Relaxed structures from a DFT study of gaseous SbBr3; name: antimony tribromide

They can include metastable forms and fragments. An ion may have rearranged or come apart. Learned potentials proposed many of the starting structures.

The neutral form of SbBr3 (3 Br and 1 Sb atoms, singlet), relaxed in ωB97X-D3(BJ):
4
pbc="F F F"
Sb -0.757 -0.051 -0.517
Br 1.283 -1.244 -1.23
Br 0.278 2.146 -0.071
Br -0.804 -0.851 1.818

The cation of SbBr3 (3 Br and 1 Sb atoms, charge +1, doublet), relaxed in ωB97X-D3(BJ):
4
pbc="F F F"
Sb -0.577 -0.26 0.037
Br 1.107 -1.958 -0.145
Br -0.417 1.168 -1.884
Br -0.113 1.05 1.991

The anion of SbBr3 (3 Br and 1 Sb atoms, charge -1, doublet), relaxed in ωB97X-D3(BJ):
4
pbc="F F F"
Sb -0.082 0.326 0.508
Br 0.256 -1.016 -1.586
Br 0.483 2.64 -0.83
Br -0.657 -1.949 1.907
